Relaxed structures: Pnma Ni2Si(100) on F-43m CuI(110)

5 cells of Ni2Si(100) on 5 of CuI(110), with [02-1] along [1-11]; the film is strained by +1.9% and −3.9% in the plane and +1.5% along its normal. The learned potential PET-MAD placed the film on the substrate, for up to three pairs of terminations. DFT then relaxed up to 6 Å on each side of the interface, with the rest of the substrate held and the rest of the film rigid, and the same atoms of each slab alone.

The interface (45 Cu, 45 I, 100 Ni and 50 Si atoms), relaxed in r2SCAN+rVV10:
240
Lattice="-8.4643 5.9851 0 -4.2321 -11.9703 0 0 0 43.2" pbc="T T F"
I -10.597 -4.554 6.543
I -6.365 -4.554 6.543
I -2.132 -4.554 6.543
I -6.365 1.431 6.543
I -2.132 1.431 6.543
Cu -4.25 -11.303 7.735
Cu -8.482 -5.318 7.735
Cu -4.25 -5.318 7.735
Cu -8.482 0.667 7.735
Cu -4.25 0.667 7.735
Cu -6.327 -9.253 8.726
Cu -10.559 -3.268 8.726
Cu -6.327 -3.268 8.726
Cu -2.095 -3.268 8.726
Cu -6.327 2.718 8.726
I -8.451 -7.624 8.858
I -4.219 -7.624 8.858
I -8.451 -1.639 8.858
I -4.219 -1.639 8.858
I -8.451 4.346 8.858
Cu -8.458 -6.029 10.859
Cu -4.226 -6.029 10.859
Cu -8.458 -0.044 10.859
Cu -4.226 -0.044 10.859
Cu -8.458 5.941 10.859
I -10.576 -4.537 10.981
I -6.344 -4.537 10.981
I -2.112 -4.537 10.981
I -6.344 1.448 10.981
I -2.112 1.448 10.981
Cu -6.348 -8.978 13.055
I -8.464 -7.481 13.055
I -4.232 -7.481 13.055
Cu -10.58 -2.993 13.055
Cu -6.348 -2.993 13.055
Cu -2.116 -2.993 13.055
I -8.464 -1.496 13.055
I -4.232 -1.496 13.055
Cu -6.348 2.993 13.055
I -8.464 4.489 13.055
Cu -8.464 -5.985 15.171
Cu -4.232 -5.985 15.171
I -10.58 -4.489 15.171
I -6.348 -4.489 15.171
I -2.116 -4.489 15.171
Cu -8.464 0 15.171
Cu -4.232 0 15.171
Cu 0 0 15.171
I -6.348 1.496 15.171
I -2.116 1.496 15.171
Cu -6.348 -8.978 17.287
I -8.464 -7.481 17.287
I -4.232 -7.481 17.287
Cu -10.58 -2.993 17.287
Cu -6.348 -2.993 17.287
Cu -2.116 -2.993 17.287
I -8.464 -1.496 17.287
I -4.232 -1.496 17.287
Cu -6.348 2.993 17.287
I -8.464 4.489 17.287
I -6.319 -10.484 19.325
I -6.401 -4.546 19.313
I -2.102 -4.541 19.345
Cu -4.254 -5.983 19.421
I -10.584 -4.541 19.369
Cu -4.178 -0.052 19.442
Cu -8.44 -0.049 19.446
I -6.31 1.435 19.36
Cu -8.485 -6.094 19.497
Cu -8.462 5.907 19.473
Cu -6.454 -2.811 21.234
Cu -6.321 -8.749 21.303
Cu -10.603 -2.867 21.277
Cu -2.094 -2.901 21.295
I -4.229 -1.565 21.495
I -8.55 -1.396 21.635
Cu -6.239 2.776 21.557
I -8.313 4.33 21.553
I -8.519 -7.505 21.677
I -4.202 -7.359 21.653
I -1.843 1.212 22.922
I -6.434 -4.531 23.15
I -10.682 -4.386 23.49
I -6.115 1.032 23.475
I -1.968 -4.246 23.623
Cu -8.186 5.49 23.955
Cu -8.354 -6.133 24.097
Cu -4.159 -7.024 24.409
Cu -9.917 -0.79 24.396
Cu -3.635 0.679 24.619
Ni -5.502 -10.932 25.345
Ni -7.698 -0.024 25.332
Ni -8.99 3.505 25.319
Ni -6.434 -7.275 25.377
Ni -7.158 -3.718 25.383
Ni -10.424 -6.032 25.561
Ni -3.644 -4.939 25.61
Ni -11.202 -2.647 25.561
Ni -5.413 2.116 25.683
Ni -4.529 -1.296 25.816
Si -8.796 -7.754 25.933
Si -4.995 -8.935 26.194
Si -5.835 -5.325 26.34
Ni -8.883 -2.054 26.321
Ni -9.742 1.419 26.288
Si -8.357 5.404 26.289
Ni -7.228 -9.332 26.435
Si -6.657 -1.762 26.392
Ni -8.076 -5.72 26.501
Ni -2.163 -0.91 26.491
Si -7.578 1.932 26.461
Si -9.662 -4.11 26.647
Si -2.923 -2.945 26.556
Si -10.595 -0.595 26.616
Ni -4.329 -6.936 26.922
Si -3.812 0.63 26.907
Ni -6.707 3.926 26.913
Ni -11.933 -4.521 26.983
Ni -5.112 -3.336 27.045
Ni -6.032 0.274 27.182
Ni -7.553 -3.671 27.748
Ni -8.426 -0.108 27.725
Ni -9.214 3.414 27.738
Ni -6.696 -7.314 27.773
Ni -1.585 1.075 27.753
Ni -9.925 -6.001 28.098
Ni -3.094 -4.845 28.065
Ni -10.736 -2.431 28.057
Ni -4.85 2.4 28.098
Ni -3.959 -1.318 28.199
Ni -4.716 -8.853 28.595
Ni -8.101 5.497 28.612
Ni -5.559 -5.27 28.664
Ni -6.409 -1.677 28.743
Ni -7.244 1.931 28.733
Si -6.936 -9.216 28.939
Si -7.788 -5.642 28.935
Si -8.633 -2.032 28.956
Si -1.824 -0.872 28.963
Si -9.459 1.532 28.968
Si -3.941 -6.84 29.185
Si -11.557 -4.439 29.208
Si -6.452 3.976 29.181
Si -4.784 -3.259 29.294
Si -5.627 0.36 29.363
Ni -8.503 -7.644 29.617
Ni -9.363 -4.057 29.598
Ni -2.565 -2.898 29.612
Ni -10.221 -0.485 29.599
Ni -3.412 0.723 29.583
Ni -5.196 -10.823 30.162
Ni -6.038 -7.245 30.176
Ni -6.924 -3.667 30.178
Ni -7.789 -0.062 30.18
Ni -8.584 3.55 30.168
Ni -10.588 -6.124 30.549
Ni -3.794 -4.96 30.542
Ni -11.434 -2.544 30.532
Ni -4.639 -1.343 30.597
Ni -5.497 2.292 30.57
Ni -7.288 -9.285 31.255
Ni -8.135 -5.694 31.255
Ni -8.981 -2.103 31.255
Ni -2.21 -0.906 31.255
Ni -9.827 1.488 31.255
Si -5.07 -8.923 31.468
Si -5.916 -5.332 31.468
Si -6.763 -1.741 31.468
Si -7.609 1.85 31.468
Si -8.456 5.441 31.468
Si -8.879 -7.725 31.836
Si -9.726 -4.134 31.836
Si -2.954 -2.937 31.836
Si -10.572 -0.543 31.836
Si -3.801 0.654 31.836
Ni -4.328 -6.901 32.068
Ni -11.946 -4.507 32.068
Ni -5.175 -3.31 32.068
Ni -6.021 0.281 32.068
Ni -6.868 3.872 32.068
Ni -6.707 -7.292 32.649
Ni -7.553 -3.701 32.649
Ni -8.399 -0.11 32.649
Ni -1.628 1.087 32.649
Ni -9.246 3.481 32.649
Ni -10.01 -6.07 33.033
Ni -3.238 -4.873 33.033
Ni -10.856 -2.479 33.033
Ni -4.085 -1.282 33.033
Ni -4.931 2.309 33.033
Ni -4.74 -8.86 33.767
Ni -5.586 -5.268 33.767
Ni -6.433 -1.677 33.767
Ni -7.279 1.914 33.767
Ni -8.125 5.505 33.767
Si -6.978 -9.222 33.852
Si -7.824 -5.631 33.852
Si -8.671 -2.04 33.852
Si -1.899 -0.843 33.852
Si -9.517 1.551 33.852
Ni -8.56 -7.661 34.366
Si -4.03 -6.841 34.392
Si -11.648 -4.447 34.392
Ni -9.406 -4.07 34.366
Si -4.876 -3.25 34.392
Ni -2.635 -2.873 34.366
Ni -10.253 -0.478 34.366
Si -5.723 0.341 34.392
Ni -3.481 0.719 34.366
Si -6.569 3.932 34.392
Ni -5.389 -10.847 35.167
Ni -6.236 -7.256 35.167
Ni -7.082 -3.665 35.167
Ni -7.929 -0.074 35.167
Ni -8.775 3.517 35.167
Ni -10.368 -6.079 35.54
Ni -3.597 -4.881 35.54
Ni -11.214 -2.487 35.54
Ni -4.443 -1.29 35.54
Ni -5.29 2.301 35.54
Ni -7.211 -9.288 36.138
Ni -8.057 -5.697 36.138
Ni -8.904 -2.106 36.138
Ni -2.132 -0.909 36.138
Ni -9.75 1.485 36.138
Si -4.982 -8.911 36.29
Si -5.828 -5.32 36.29
Si -6.675 -1.729 36.29
Si -7.521 1.863 36.29
Si -8.368 5.454 36.29
Si -8.81 -7.722 36.665
Ni -4.267 -6.881 36.739
Ni -11.885 -4.487 36.739
Si -9.657 -4.131 36.665
Ni -5.114 -3.29 36.739
Si -2.885 -2.934 36.665
Si -10.503 -0.54 36.665
Ni -5.96 0.301 36.739
Si -3.732 0.657 36.665
Ni -6.807 3.892 36.739

The strained slab of Pnma Ni2Si(100) alone (100 Ni and 50 Si atoms), relaxed in r2SCAN+rVV10:
150
Lattice="-8.4643 5.9851 0 -4.2321 -11.9703 0 0 0 25.6" pbc="T T F"
Ni -5.59 -10.916 7.102
Ni -6.436 -7.325 7.102
Ni -7.282 -3.734 7.102
Ni -8.128 -0.143 7.102
Ni -8.975 3.448 7.102
Ni -10.374 -6.168 7.366
Ni -3.603 -4.971 7.366
Ni -11.221 -2.577 7.366
Ni -4.449 -1.38 7.366
Ni -5.296 2.211 7.366
Si -4.954 -8.926 7.84
Si -5.8 -5.335 7.841
Si -6.646 -1.744 7.84
Si -7.493 1.848 7.84
Si -8.34 5.439 7.841
Si -8.771 -7.751 7.905
Si -9.618 -4.16 7.905
Si -2.846 -2.963 7.902
Si -10.464 -0.569 7.906
Si -3.693 0.628 7.907
Ni -7.178 -9.321 8.218
Ni -8.025 -5.73 8.218
Ni -8.871 -2.139 8.218
Ni -2.1 -0.942 8.218
Ni -9.718 1.452 8.217
Ni -4.257 -6.926 8.578
Ni -11.875 -4.532 8.578
Ni -5.103 -3.335 8.578
Ni -5.95 0.256 8.578
Ni -6.797 3.847 8.578
Ni -6.67 -7.315 9.476
Ni -7.516 -3.725 9.476
Ni -8.363 -0.133 9.476
Ni -1.592 1.063 9.476
Ni -9.209 3.458 9.476
Ni -9.879 -5.993 9.81
Ni -3.108 -4.797 9.809
Ni -10.726 -2.402 9.81
Ni -3.955 -1.204 9.81
Ni -4.801 2.386 9.81
Ni -4.692 -8.85 10.233
Ni -5.539 -5.259 10.233
Ni -6.385 -1.668 10.232
Ni -7.232 1.923 10.233
Ni -8.078 5.514 10.233
Si -6.902 -9.228 10.65
Si -7.748 -5.637 10.65
Si -8.595 -2.046 10.65
Si -1.823 -0.849 10.65
Si -9.441 1.545 10.65
Si -3.897 -6.815 10.818
Si -11.515 -4.421 10.818
Si -4.743 -3.224 10.818
Si -5.59 0.367 10.818
Si -6.436 3.958 10.818
Ni -8.488 -7.648 11.317
Ni -9.334 -4.057 11.317
Ni -2.563 -2.86 11.317
Ni -10.181 -0.466 11.317
Ni -3.409 0.731 11.317
Ni -5.147 -10.814 11.851
Ni -5.994 -7.223 11.851
Ni -6.84 -3.632 11.851
Ni -7.687 -0.041 11.851
Ni -8.533 3.55 11.851
Ni -10.602 -6.128 12.233
Ni -3.83 -4.931 12.232
Ni -11.448 -2.537 12.233
Ni -4.677 -1.34 12.232
Ni -5.523 2.251 12.233
Ni -7.291 -9.28 12.945
Ni -8.137 -5.689 12.945
Ni -8.984 -2.098 12.945
Ni -2.212 -0.901 12.945
Ni -9.83 1.493 12.945
Si -5.073 -8.918 13.159
Si -5.919 -5.327 13.159
Si -6.766 -1.736 13.159
Si -7.612 1.855 13.159
Si -8.458 5.446 13.159
Si -8.882 -7.72 13.526
Si -9.729 -4.129 13.526
Si -2.957 -2.932 13.526
Si -10.575 -0.538 13.526
Si -3.804 0.659 13.526
Ni -4.331 -6.896 13.758
Ni -11.949 -4.502 13.758
Ni -5.177 -3.305 13.758
Ni -6.024 0.286 13.758
Ni -6.87 3.877 13.758
Ni -6.709 -7.287 14.339
Ni -7.556 -3.696 14.339
Ni -8.402 -0.105 14.339
Ni -1.631 1.092 14.339
Ni -9.249 3.486 14.339
Ni -10.013 -6.065 14.723
Ni -3.241 -4.868 14.723
Ni -10.859 -2.474 14.723
Ni -4.088 -1.277 14.723
Ni -4.934 2.314 14.723
Si -6.981 -9.217 15.542
Ni -4.743 -8.854 15.457
Si -7.827 -5.626 15.542
Ni -5.589 -5.263 15.457
Si -8.674 -2.035 15.542
Ni -6.435 -1.672 15.457
Si -1.902 -0.838 15.542
Si -9.52 1.556 15.542
Ni -7.282 1.919 15.457
Ni -8.128 5.51 15.457
Ni -8.563 -7.656 16.056
Si -4.032 -6.836 16.083
Si -11.65 -4.442 16.083
Ni -9.409 -4.064 16.056
Si -4.879 -3.245 16.083
Ni -2.638 -2.868 16.056
Ni -10.256 -0.473 16.056
Si -5.725 0.346 16.083
Ni -3.484 0.724 16.056
Si -6.572 3.937 16.083
Ni -5.392 -10.842 16.857
Ni -6.239 -7.251 16.857
Ni -7.085 -3.66 16.857
Ni -7.931 -0.069 16.857
Ni -8.778 3.523 16.857
Ni -10.371 -6.073 17.23
Ni -3.599 -4.876 17.23
Ni -11.217 -2.482 17.23
Ni -4.446 -1.285 17.23
Ni -5.292 2.306 17.23
Ni -7.214 -9.283 17.828
Ni -8.06 -5.692 17.828
Ni -8.907 -2.101 17.828
Ni -2.135 -0.904 17.828
Ni -9.753 1.49 17.828
Si -4.985 -8.906 17.98
Si -5.831 -5.314 17.98
Si -6.678 -1.723 17.98
Si -7.524 1.868 17.98
Si -8.37 5.459 17.98
Si -8.813 -7.717 18.355
Ni -4.27 -6.876 18.43
Ni -11.888 -4.482 18.43
Si -9.659 -4.126 18.355
Ni -5.117 -3.285 18.43
Si -2.888 -2.929 18.355
Si -10.506 -0.535 18.355
Ni -5.963 0.306 18.43
Si -3.734 0.662 18.355
Ni -6.809 3.897 18.43

The interface (45 Cu, 45 I, 100 Ni and 50 Si atoms), relaxed in r2SCAN+rVV10:
240
Lattice="-8.4643 5.9851 0 -4.2321 -11.9703 0 0 0 44.8" pbc="T T F"
I -10.597 -4.554 7.152
I -6.365 -4.554 7.152
I -2.132 -4.554 7.152
I -6.365 1.431 7.152
I -2.132 1.431 7.152
Cu -4.25 -11.303 8.343
Cu -8.482 -5.318 8.343
Cu -4.25 -5.318 8.343
Cu -8.482 0.667 8.343
Cu -4.25 0.667 8.343
Cu -6.327 -9.253 9.334
Cu -10.559 -3.268 9.334
Cu -6.327 -3.268 9.334
Cu -2.095 -3.268 9.334
Cu -6.327 2.718 9.334
I -8.451 -7.624 9.466
I -4.219 -7.624 9.466
I -8.451 -1.639 9.466
I -4.219 -1.639 9.466
I -8.451 4.346 9.466
Cu -8.458 -6.029 11.467
Cu -4.226 -6.029 11.467
Cu -8.458 -0.044 11.467
Cu -4.226 -0.044 11.467
Cu -8.458 5.941 11.467
I -10.576 -4.537 11.589
I -6.344 -4.537 11.589
I -2.112 -4.537 11.589
I -6.344 1.448 11.589
I -2.112 1.448 11.589
Cu -6.348 -8.978 13.663
I -8.464 -7.481 13.663
I -4.232 -7.481 13.663
Cu -10.58 -2.993 13.663
Cu -6.348 -2.993 13.663
Cu -2.116 -2.993 13.663
I -8.464 -1.496 13.663
I -4.232 -1.496 13.663
Cu -6.348 2.993 13.663
I -8.464 4.489 13.663
Cu -8.464 -5.985 15.779
Cu -4.232 -5.985 15.779
I -10.58 -4.489 15.779
I -6.348 -4.489 15.779
I -2.116 -4.489 15.779
Cu -8.464 0 15.779
Cu -4.232 0 15.779
Cu 0 0 15.779
I -6.348 1.496 15.779
I -2.116 1.496 15.779
Cu -6.348 -8.978 17.895
I -8.464 -7.481 17.895
I -4.232 -7.481 17.895
Cu -10.58 -2.993 17.895
Cu -6.348 -2.993 17.895
Cu -2.116 -2.993 17.895
I -8.464 -1.496 17.895
I -4.232 -1.496 17.895
Cu -6.348 2.993 17.895
I -8.464 4.489 17.895
I -2.097 -4.575 19.943
I -10.534 -4.537 19.926
Cu -4.201 0.097 19.942
I -6.274 -10.477 19.973
Cu -4.276 -5.976 20.023
I -6.396 -4.511 19.967
I -6.335 1.517 20.013
Cu -8.461 -6.114 20.11
Cu -8.408 -0.038 20.059
Cu -8.417 5.919 20.066
Cu -1.997 -2.838 21.781
Cu -10.473 -2.915 21.904
Cu -6.416 -2.877 21.953
I -4.191 -1.522 21.957
Cu -6.324 -8.962 22.07
I -4.181 -7.499 22.138
Cu -6.203 3.081 22.104
I -8.345 4.487 22.18
I -8.342 -7.439 22.301
I -8.472 -1.378 22.359
I -10.51 -4.616 23.808
I -2.153 1.187 23.905
I -5.954 -4.31 24.011
I -6.138 1.21 23.974
I -2.079 -4.061 24.146
Cu -4.569 -1.015 24.543
Cu -3.973 -6.682 24.555
Cu -9.015 -1.427 25.046
Cu -8.141 -5.062 25.071
Cu -0.488 -0.002 25.637
Ni -3.927 1.215 25.823
Ni -2.258 -5.803 26.019
Ni -9.98 -3.544 26.035
Ni -3.061 -2.471 25.983
Ni -9.145 -7.074 26.105
Ni -5.595 -2.865 26.211
Si -3.084 -7.876 26.539
Ni -6.379 0.784 26.475
Si -6.977 -6.644 26.656
Si -7.806 -3.086 26.714
Si -6.124 -10.283 26.836
Ni -3.89 -9.929 26.819
Ni -4.743 -6.385 26.801
Si -0.992 -2.02 26.796
Si -4.744 -0.849 26.813
Si -8.567 0.428 26.809
Ni -7.285 4.4 26.771
Si -5.624 2.861 26.887
Si -10.732 -5.534 26.992
Si -3.958 -4.348 27.023
Ni -7.687 -8.723 27.328
Ni -9.42 -1.561 27.417
Ni -2.603 -0.405 27.367
Ni -8.538 -5.119 27.47
Ni -1.74 -4.002 27.537
Ni -6.829 -1.235 27.878
Ni -7.785 2.35 27.945
Ni -5.355 -8.375 27.998
Ni -6.121 -4.688 27.976
Ni -0.255 0.007 28.06
Ni -4.646 1.103 28.295
Ni -2.902 -6.095 28.449
Ni -3.876 -2.438 28.357
Ni -9.712 -7.233 28.476
Ni -10.543 -3.634 28.465
Ni -7.287 -6.788 29.001
Ni -8.131 -3.203 29.016
Ni -1.393 -2.04 29.078
Ni -8.972 0.352 29.082
Ni -2.238 1.559 29.081
Si -4.236 -10.013 29.231
Si -5.073 -6.438 29.209
Si -6.745 0.698 29.202
Si -7.619 4.301 29.233
Si -5.937 -2.85 29.311
Si -8.073 -8.832 29.549
Si -9.78 -1.676 29.633
Si -2.993 -0.472 29.593
Si -8.914 -5.247 29.666
Si -2.131 -4.072 29.713
Ni -3.528 -8.015 29.908
Ni -11.139 -5.624 29.881
Ni -4.335 -4.431 29.871
Ni -5.177 -0.826 29.884
Ni -6.023 2.723 29.861
Ni -5.949 -8.415 30.477
Ni -6.755 -4.842 30.473
Ni -7.595 -1.252 30.455
Ni -0.856 -0.052 30.49
Ni -8.43 2.345 30.469
Ni -9.078 -7.191 30.89
Ni -2.321 -5.99 30.905
Ni -9.931 -3.58 30.894
Ni -3.187 -2.37 30.872
Ni -4.021 1.227 30.855
Ni -3.894 -9.985 31.548
Ni -4.74 -6.394 31.548
Ni -5.587 -2.803 31.548
Ni -6.433 0.788 31.548
Ni -7.28 4.379 31.548
Si -6.112 -10.348 31.761
Si -6.959 -6.757 31.761
Si -7.805 -3.165 31.761
Si -1.034 -1.968 31.761
Si -8.652 0.426 31.761
Si -3.149 -7.954 32.129
Si -10.767 -5.56 32.129
Si -3.996 -4.363 32.129
Si -4.842 -0.772 32.129
Si -5.689 2.819 32.129
Ni -7.702 -8.787 32.342
Ni -8.549 -5.196 32.342
Ni -1.777 -3.999 32.342
Ni -9.395 -1.605 32.342
Ni -2.624 -0.408 32.342
Ni -5.32 -8.38 32.939
Ni -6.167 -4.789 32.939
Ni -7.013 -1.198 32.939
Ni -0.242 -0.001 32.939
Ni -7.859 2.393 32.939
Ni -9.658 -7.217 33.358
Ni -2.886 -6.02 33.358
Ni -10.504 -3.626 33.358
Ni -3.733 -2.429 33.358
Ni -4.579 1.162 33.358
Ni -7.285 -6.827 34.007
Ni -8.131 -3.236 34.007
Ni -1.36 -2.039 34.007
Ni -8.978 0.355 34.007
Ni -2.206 1.552 34.007
Si -4.217 -10.037 34.14
Si -5.063 -6.446 34.14
Si -5.91 -2.855 34.14
Si -6.756 0.736 34.14
Si -7.603 4.327 34.14
Si -7.995 -8.847 34.667
Ni -3.459 -8.002 34.738
Ni -11.076 -5.608 34.738
Si -8.841 -5.255 34.667
Ni -4.305 -4.411 34.738
Si -2.07 -4.058 34.667
Si -9.688 -1.664 34.667
Ni -5.151 -0.82 34.738
Si -2.916 -0.467 34.667
Ni -5.998 2.771 34.738
Ni -5.832 -8.434 35.387
Ni -6.679 -4.843 35.387
Ni -7.525 -1.252 35.387
Ni -0.754 -0.055 35.387
Ni -8.372 2.339 35.387
Ni -9.105 -7.194 35.871
Ni -2.334 -5.997 35.871
Ni -9.951 -3.603 35.871
Ni -3.18 -2.406 35.871
Ni -4.027 1.185 35.871
Ni -3.862 -9.938 36.379
Ni -4.708 -6.347 36.379
Ni -5.554 -2.756 36.379
Ni -6.401 0.835 36.379
Ni -7.247 4.426 36.379
Si -6.001 -10.335 37.04
Si -3.099 -7.916 37.048
Si -6.847 -6.744 37.04
Si -10.717 -5.522 37.048
Si -3.946 -4.325 37.048
Si -7.694 -3.153 37.04
Si -0.922 -1.956 37.04
Si -4.792 -0.734 37.048
Si -8.54 0.438 37.04
Si -5.639 2.857 37.048
Ni -7.649 -8.794 37.082
Ni -8.496 -5.203 37.082
Ni -1.724 -4.006 37.082
Ni -9.342 -1.612 37.082
Ni -2.571 -0.415 37.082
Ni -5.236 -8.312 37.718
Ni -6.082 -4.721 37.718
Ni -6.928 -1.13 37.718
Ni -0.157 0.067 37.718
Ni -7.775 2.461 37.718

The strained slab of Pnma Ni2Si(100) alone (100 Ni and 50 Si atoms), relaxed in r2SCAN+rVV10:
150
Lattice="-8.4643 5.9851 0 -4.2321 -11.9703 0 0 0 25.6" pbc="T T F"
Ni -9.056 -7.109 6.95
Ni -9.902 -3.518 6.95
Ni -3.977 1.271 6.949
Ni -2.284 -5.911 6.95
Ni -3.13 -2.322 6.95
Si -3.044 -7.941 7.535
Si -10.662 -5.547 7.537
Si -3.892 -4.35 7.541
Si -4.736 -0.759 7.535
Si -5.584 2.832 7.536
Si -6.088 -10.289 7.592
Ni -3.857 -9.988 7.629
Si -6.935 -6.699 7.592
Ni -4.704 -6.398 7.629
Si -7.781 -3.108 7.592
Ni -5.55 -2.805 7.629
Si -1.009 -1.911 7.592
Si -8.627 0.484 7.592
Ni -6.396 0.785 7.629
Ni -7.243 4.376 7.629
Ni -7.668 -8.732 8.256
Ni -8.514 -5.141 8.256
Ni -1.742 -3.944 8.257
Ni -9.361 -1.55 8.255
Ni -2.589 -0.353 8.255
Ni -5.287 -8.394 8.831
Ni -6.133 -4.802 8.83
Ni -6.98 -1.211 8.831
Ni -0.208 -0.014 8.83
Ni -7.825 2.379 8.83
Ni -9.693 -7.258 9.318
Ni -2.922 -6.061 9.318
Ni -10.54 -3.667 9.318
Ni -3.768 -2.47 9.318
Ni -4.614 1.121 9.318
Ni -6.437 -10.403 9.9
Ni -7.284 -6.812 9.901
Ni -8.13 -3.221 9.901
Ni -1.359 -2.023 9.901
Ni -8.977 0.371 9.901
Si -4.211 -10.049 10.069
Si -5.057 -6.458 10.069
Si -5.904 -2.866 10.069
Si -6.75 0.725 10.069
Si -7.596 4.316 10.069
Si -8.082 -8.851 10.455
Si -8.929 -5.26 10.455
Si -2.157 -4.062 10.456
Si -9.775 -1.669 10.455
Si -3.004 -0.471 10.454
Ni -3.506 -8.031 10.761
Ni -11.124 -5.637 10.761
Ni -4.353 -4.439 10.761
Ni -5.199 -0.848 10.761
Ni -6.046 2.743 10.761
Ni -5.93 -8.422 11.338
Ni -6.777 -4.83 11.338
Ni -7.623 -1.239 11.338
Ni -0.852 -0.042 11.338
Ni -8.469 2.352 11.338
Ni -9.075 -7.168 11.76
Ni -2.304 -5.971 11.76
Ni -9.922 -3.577 11.76
Ni -3.151 -2.38 11.76
Ni -3.997 1.211 11.76
Ni -3.888 -9.98 12.412
Ni -4.735 -6.389 12.412
Ni -5.581 -2.798 12.412
Ni -6.428 0.794 12.412
Ni -7.274 4.385 12.412
Si -6.107 -10.342 12.626
Si -6.953 -6.751 12.626
Si -7.8 -3.16 12.626
Si -1.028 -1.963 12.626
Si -8.646 0.431 12.626
Si -3.144 -7.949 12.993
Si -10.761 -5.555 12.993
Si -3.99 -4.358 12.993
Si -4.837 -0.766 12.993
Si -5.683 2.825 12.993
Ni -7.697 -8.781 13.206
Ni -8.543 -5.19 13.206
Ni -1.772 -3.993 13.206
Ni -9.389 -1.599 13.206
Ni -2.618 -0.402 13.206
Ni -5.315 -8.374 13.804
Ni -6.161 -4.783 13.804
Ni -7.008 -1.192 13.804
Ni -0.236 0.005 13.804
Ni -7.854 2.399 13.804
Ni -9.652 -7.212 14.222
Ni -2.881 -6.015 14.222
Ni -10.499 -3.621 14.222
Ni -3.727 -2.423 14.222
Ni -4.574 1.167 14.222
Ni -7.279 -6.822 14.871
Ni -8.126 -3.231 14.871
Ni -1.354 -2.034 14.871
Ni -8.972 0.36 14.871
Ni -2.201 1.557 14.871
Si -4.211 -10.032 15.004
Si -5.058 -6.441 15.004
Si -5.904 -2.849 15.004
Si -6.75 0.742 15.004
Si -7.597 4.333 15.004
Si -7.989 -8.841 15.531
Si -8.836 -5.25 15.531
Si -2.064 -4.053 15.531
Si -9.682 -1.659 15.531
Si -2.911 -0.462 15.531
Ni -3.453 -7.997 15.602
Ni -11.071 -5.603 15.602
Ni -4.299 -4.406 15.602
Ni -5.146 -0.815 15.602
Ni -5.992 2.776 15.602
Ni -5.827 -8.429 16.251
Ni -6.673 -4.838 16.251
Ni -7.52 -1.247 16.251
Ni -0.748 -0.05 16.251
Ni -8.366 2.344 16.251
Ni -9.099 -7.189 16.735
Ni -2.328 -5.992 16.735
Ni -9.946 -3.598 16.735
Ni -3.174 -2.401 16.735
Ni -4.021 1.19 16.735
Ni -3.856 -9.932 17.243
Ni -4.702 -6.341 17.243
Ni -5.549 -2.75 17.243
Ni -6.395 0.841 17.243
Ni -7.242 4.432 17.243
Si -5.995 -10.33 17.904
Ni -7.644 -8.789 17.946
Si -3.094 -7.91 17.912
Si -6.842 -6.739 17.904
Si -10.712 -5.516 17.912
Ni -8.49 -5.198 17.946
Si -3.94 -4.319 17.912
Ni -1.719 -4.001 17.946
Si -7.688 -3.148 17.904
Si -0.917 -1.951 17.904
Ni -9.336 -1.606 17.946
Si -4.787 -0.728 17.912
Ni -2.565 -0.409 17.946
Si -8.535 0.443 17.904
Si -5.633 2.863 17.912
Ni -5.23 -8.306 18.582
Ni -6.076 -4.715 18.582
Ni -6.923 -1.124 18.582
Ni -0.151 0.073 18.582
Ni -7.769 2.467 18.582
